Relaxed structures from a DFT study of CHCHCCHCH adsorbed on Al-terminated θ-CuAl2(001)

They can include metastable forms and reference structures, such as a clean host or a free molecule. Learned potentials proposed many of the starting structures, and made any amorphous part.

A slab (Al64C5Cu24H4), relaxed in rev-vdW-DF2 with the first 48 atoms held:
97
Lattice="12.0884 0 0 0 12.0884 0 0 0 25" pbc="T T F"
Al 3.979 0.957 6
Al 10.023 0.957 6
Al 0.957 2.065 6
Al 7.001 2.065 6
Al 5.088 3.979 6
Al 11.132 3.979 6
Al 2.065 5.088 6
Al 8.11 5.088 6
Al 3.979 7.001 6
Al 10.023 7.001 6
Al 0.957 8.11 6
Al 7.001 8.11 6
Al 5.088 10.023 6
Al 11.132 10.023 6
Al 2.065 11.132 6
Al 8.11 11.132 6
Cu 0 0 7.218
Cu 6.044 0 7.218
Cu 3.022 3.022 7.218
Cu 9.066 3.022 7.218
Cu 0 6.044 7.218
Cu 6.044 6.044 7.218
Cu 3.022 9.066 7.218
Cu 9.066 9.066 7.218
Al 2.065 0.957 8.435
Al 8.11 0.957 8.435
Al 5.088 2.065 8.435
Al 11.132 2.065 8.435
Al 0.957 3.979 8.435
Al 7.001 3.979 8.435
Al 3.979 5.088 8.435
Al 10.023 5.088 8.435
Al 2.065 7.001 8.435
Al 8.11 7.001 8.435
Al 5.088 8.11 8.435
Al 11.132 8.11 8.435
Al 0.957 10.023 8.435
Al 7.001 10.023 8.435
Al 3.979 11.132 8.435
Al 10.023 11.132 8.435
Cu 0 0 9.653
Cu 6.044 0 9.653
Cu 3.022 3.022 9.653
Cu 9.066 3.022 9.653
Cu 0 6.044 9.653
Cu 6.044 6.044 9.653
Cu 3.022 9.066 9.653
Cu 9.066 9.066 9.653
Al 3.973 0.927 10.793
Al 6.982 2.082 10.798
Al 5.093 3.978 10.839
Al 11.155 3.963 10.804
Al 2.089 5.094 10.811
Al 8.106 5.088 10.836
Al 3.979 7.002 10.825
Al 10.009 6.972 10.811
Al 0.922 8.128 10.8
Al 6.974 8.129 10.842
Al 11.142 10.038 10.794
Al 2.068 11.137 10.796
Al 8.151 11.168 10.805
Al 10.027 0.943 10.868
Al 0.98 2.056 10.868
Al 5.052 10.022 10.928
Cu 9.062 2.989 12.135
Cu 12.082 6.054 12.109
Cu 2.944 9.042 12.056
Cu 9.123 9.032 12.069
Cu 6.007 12.067 12.106
Cu 0 0.031 12.165
Cu 3.043 2.964 12.151
Cu 6.027 6.096 12.185
Al 7.081 9.978 12.95
Al 2.312 0.702 13.071
Al 8.061 0.951 13.128
Al 5.144 2.054 13.125
Al 11.254 2.216 13.066
Al 6.965 3.953 13.124
Al 3.934 5.095 13.119
Al 10.027 5.073 13.12
Al 8.196 6.934 13.093
Al 2.069 6.963 13.084
Al 11.19 8.152 13.107
Al 0.958 10.043 13.143
Al 1.019 4.041 13.155
Al 10.115 10.996 13.199
Al 4.887 8.071 13.277
Al 4.096 10.812 13.451
C 8.999 11.943 14.626
C 4.812 9.36 14.89
C 7.066 10.366 14.874
H 9.641 0.519 15.228
C 8.013 11.244 15.403
H 3.965 9.085 15.541
C 5.914 9.953 15.559
H 7.949 11.492 16.477
H 5.813 10.194 16.633

A slab (Al64C5Cu24H4), relaxed in rev-vdW-DF2 with the first 48 atoms held:
97
Lattice="12.0884 0 0 0 12.0884 0 0 0 25" pbc="T T F"
Al 3.979 0.957 6
Al 10.023 0.957 6
Al 0.957 2.065 6
Al 7.001 2.065 6
Al 5.088 3.979 6
Al 11.132 3.979 6
Al 2.065 5.088 6
Al 8.11 5.088 6
Al 3.979 7.001 6
Al 10.023 7.001 6
Al 0.957 8.11 6
Al 7.001 8.11 6
Al 5.088 10.023 6
Al 11.132 10.023 6
Al 2.065 11.132 6
Al 8.11 11.132 6
Cu 0 0 7.218
Cu 6.044 0 7.218
Cu 3.022 3.022 7.218
Cu 9.066 3.022 7.218
Cu 0 6.044 7.218
Cu 6.044 6.044 7.218
Cu 3.022 9.066 7.218
Cu 9.066 9.066 7.218
Al 2.065 0.957 8.435
Al 8.11 0.957 8.435
Al 5.088 2.065 8.435
Al 11.132 2.065 8.435
Al 0.957 3.979 8.435
Al 7.001 3.979 8.435
Al 3.979 5.088 8.435
Al 10.023 5.088 8.435
Al 2.065 7.001 8.435
Al 8.11 7.001 8.435
Al 5.088 8.11 8.435
Al 11.132 8.11 8.435
Al 0.957 10.023 8.435
Al 7.001 10.023 8.435
Al 3.979 11.132 8.435
Al 10.023 11.132 8.435
Cu 0 0 9.653
Cu 6.044 0 9.653
Cu 3.022 3.022 9.653
Cu 9.066 3.022 9.653
Cu 0 6.044 9.653
Cu 6.044 6.044 9.653
Cu 3.022 9.066 9.653
Cu 9.066 9.066 9.653
Al 2.073 5.122 10.743
Al 5.138 9.959 10.701
Al 10.002 0.935 10.814
Al 0.945 2.089 10.786
Al 6.949 2.066 10.783
Al 5.058 3.997 10.814
Al 11.133 4 10.819
Al 3.982 7.007 10.83
Al 0.969 8.125 10.802
Al 7.017 8.059 10.807
Al 11.162 10.041 10.792
Al 2.094 11.156 10.842
Al 3.966 0.976 10.863
Al 8.095 5.093 10.875
Al 10.039 7.013 10.879
Al 8.095 11.115 10.888
Cu 3.023 9.043 11.959
Cu 8.996 3.04 12.149
Cu 3.003 3.077 12.069
Cu 0.089 0.024 12.186
Cu 5.992 6.021 12.224
Cu 0.065 6.175 12.209
Cu 9.087 9.068 12.195
Cu 5.985 12.046 12.176
Al 3.707 5.246 13.031
Al 6.761 9.695 13.048
Al 8.105 0.924 13.118
Al 11.133 2.16 13.076
Al 6.627 3.632 13.08
Al 0.951 4.068 13.115
Al 10.051 5.108 13.146
Al 8.155 6.928 13.144
Al 11.441 8.485 13.072
Al 4.129 10.822 13.133
Al 10.011 11.213 13.117
Al 1.798 1.363 13.359
Al 1.374 10.324 13.417
Al 4.658 1.729 13.471
Al 1.997 7.388 13.529
Al 4.699 7.954 13.498
C 2.913 10.647 14.847
C 3.075 1.075 14.905
C 3.142 8.098 15.105
C 3.16 11.895 15.508
H 3.146 1.913 15.62
C 3.213 9.425 15.56
H 3.368 7.367 15.896
H 3.571 9.577 16.595
H 3.477 11.837 16.565

A slab (Al64C5Cu24H4), relaxed in rev-vdW-DF2 with the first 48 atoms held:
97
Lattice="12.0884 0 0 0 12.0884 0 0 0 25" pbc="T T F"
Al 3.979 0.957 6
Al 10.023 0.957 6
Al 0.957 2.065 6
Al 7.001 2.065 6
Al 5.088 3.979 6
Al 11.132 3.979 6
Al 2.065 5.088 6
Al 8.11 5.088 6
Al 3.979 7.001 6
Al 10.023 7.001 6
Al 0.957 8.11 6
Al 7.001 8.11 6
Al 5.088 10.023 6
Al 11.132 10.023 6
Al 2.065 11.132 6
Al 8.11 11.132 6
Cu 0 0 7.218
Cu 6.044 0 7.218
Cu 3.022 3.022 7.218
Cu 9.066 3.022 7.218
Cu 0 6.044 7.218
Cu 6.044 6.044 7.218
Cu 3.022 9.066 7.218
Cu 9.066 9.066 7.218
Al 2.065 0.957 8.435
Al 8.11 0.957 8.435
Al 5.088 2.065 8.435
Al 11.132 2.065 8.435
Al 0.957 3.979 8.435
Al 7.001 3.979 8.435
Al 3.979 5.088 8.435
Al 10.023 5.088 8.435
Al 2.065 7.001 8.435
Al 8.11 7.001 8.435
Al 5.088 8.11 8.435
Al 11.132 8.11 8.435
Al 0.957 10.023 8.435
Al 7.001 10.023 8.435
Al 3.979 11.132 8.435
Al 10.023 11.132 8.435
Cu 0 0 9.653
Cu 6.044 0 9.653
Cu 3.022 3.022 9.653
Cu 9.066 3.022 9.653
Cu 0 6.044 9.653
Cu 6.044 6.044 9.653
Cu 3.022 9.066 9.653
Cu 9.066 9.066 9.653
Al 3.959 0.937 10.827
Al 10.037 0.948 10.83
Al 0.957 2.063 10.804
Al 11.148 3.956 10.816
Al 2.08 5.115 10.808
Al 3.97 7.014 10.83
Al 9.982 6.96 10.809
Al 0.946 8.118 10.817
Al 6.978 8.126 10.816
Al 5.086 10.023 10.805
Al 11.14 10.012 10.817
Al 8.137 11.146 10.808
Al 7.006 2.091 10.857
Al 5.113 3.984 10.857
Al 8.08 5.058 10.853
Al 2.093 11.159 10.866
Cu 9.071 3.017 12.139
Cu 3.014 3.062 12.073
Cu 0 6.029 12.117
Cu 6.039 6.049 12.139
Cu 3.019 9.122 12.148
Cu 9.051 9.066 12.117
Cu 0.055 12.085 12.148
Cu 6.085 12.08 12.073
Al 5.149 2.126 12.937
Al 8.202 0.882 13.097
Al 11.178 2.081 13.126
Al 0.946 3.951 13.114
Al 10.018 5.116 13.094
Al 3.904 5.18 13.097
Al 2.057 7.023 13.127
Al 8.138 6.996 13.094
Al 11.093 8.071 13.125
Al 5.103 8.155 13.126
Al 0.843 9.909 13.066
Al 6.973 10.012 13.114
Al 10.045 11.123 13.127
Al 2.046 1.088 13.205
Al 4.109 11.113 13.205
Al 7.263 4.241 13.422
C 3.236 0.215 14.61
C 5.029 2.008 14.882
C 6.775 3.754 15.275
H 2.608 11.674 15.264
C 4.12 1.099 15.379
C 5.86 2.839 15.717
H 7.322 4.301 16.057
H 4.036 1.015 16.477
H 5.731 2.711 16.806
